Relaxed crystal structures

Sr2IrH5 (I4mm), relaxed in r2SCAN+rVV10:
{"group": "I4mm", "cell": {"a": 5.298, "c": 7.787}, "sites": [["Sr", "4b", 0, 0.5, 0.25], ["Ir", "2a", 0, 0, 0.0053], ["H", "8c", 0.2241, 0.2241, -0.0046], ["H", "2a", 0, 0, 0.2329]]}

Sr2BiH (P4/mmm), relaxed in r2SCAN+rVV10:
{"group": "P4/mmm", "cell": {"a": 5.275, "c": 4.449}, "sites": [["Sr", "2f", 0, 0.5, 0], ["H", "1a", 0, 0, 0], ["Bi", "1d", 0.5, 0.5, 0.5]]}

SrSiH2 (P21/m), relaxed in r2SCAN+rVV10:
{"group": "P2_1/m", "cell": {"a": 4.261, "b": 3.976, "c": 7.557, "beta": 104.64}, "sites": [["Sr", "2e", 0.6767, 0.75, 0.3195], ["Si", "2e", 0.0609, 0.25, 0.0976], ["H", "2e", 0.4285, 0.25, 0.1029], ["H", "2e", 0.2497, 0.75, 0.4909]]}

Sr2CoH5 (I4mm), relaxed in r2SCAN+rVV10:
{"group": "I4mm", "cell": {"a": 5.193, "c": 7.484}, "sites": [["Sr", "4b", 0, 0.5, 0.25], ["Co", "2a", 0, 0, 0.0118], ["H", "8c", 0.2127, 0.2127, -0.0042], ["H", "2a", 0, 0, 0.2317]]}

Sr2PdH4 (R3m), relaxed in r2SCAN+rVV10:
{"group": "R3m", "cell": {"a": 5.327, "c": 14.09}, "sites": [["Pd", "3a", 0, 0, 0], ["Sr", "3a", 0, 0, 0.2781], ["Sr", "3a", 0, 0, 0.7673], ["H", "3a", 0, 0, 0.1161], ["H", "9b", -0.1666, 0.1666, -0.0594]]}

Sr2PtH2 (I4/mmm), relaxed in r2SCAN+rVV10:
{"group": "I4/mmm", "cell": {"a": 3.829, "c": 13.033}, "sites": [["Pt", "2a", 0, 0, 0], ["Sr", "4e", 0, 0, 0.3627], ["H", "4d", 0, 0.5, 0.25]]}

Sr2RhH5 (P4/nmm), relaxed in r2SCAN+rVV10:
{"group": "P4/nmm", "origin": 2, "cell": {"a": 5.301, "c": 7.714}, "sites": [["Sr", "2a", 0.75, 0.25, 0], ["Sr", "2b", 0.75, 0.25, 0.5], ["Rh", "2c", 0.25, 0.25, 0.2554], ["H", "2c", 0.25, 0.25, 0.4908], ["H", "8j", 0.4731, 0.4731, 0.243]]}

Sr2RhH5 (Pmn21), relaxed in r2SCAN+rVV10:
{"group": "Pmn2_1", "cell": {"a": 7.514, "b": 5.382, "c": 5.379}, "sites": [["Sr", "4b", 0.2499, 0.7474, 0], ["Rh", "2a", 0, 0.2556, 0.0089], ["H", "2a", 0, 0.493, 0.2443], ["H", "2a", 0, 0.4625, 0.7758], ["H", "2a", 0, 0.0232, 0.2154], ["H", "4b", 0.2225, 0.2409, 0.9949]]}
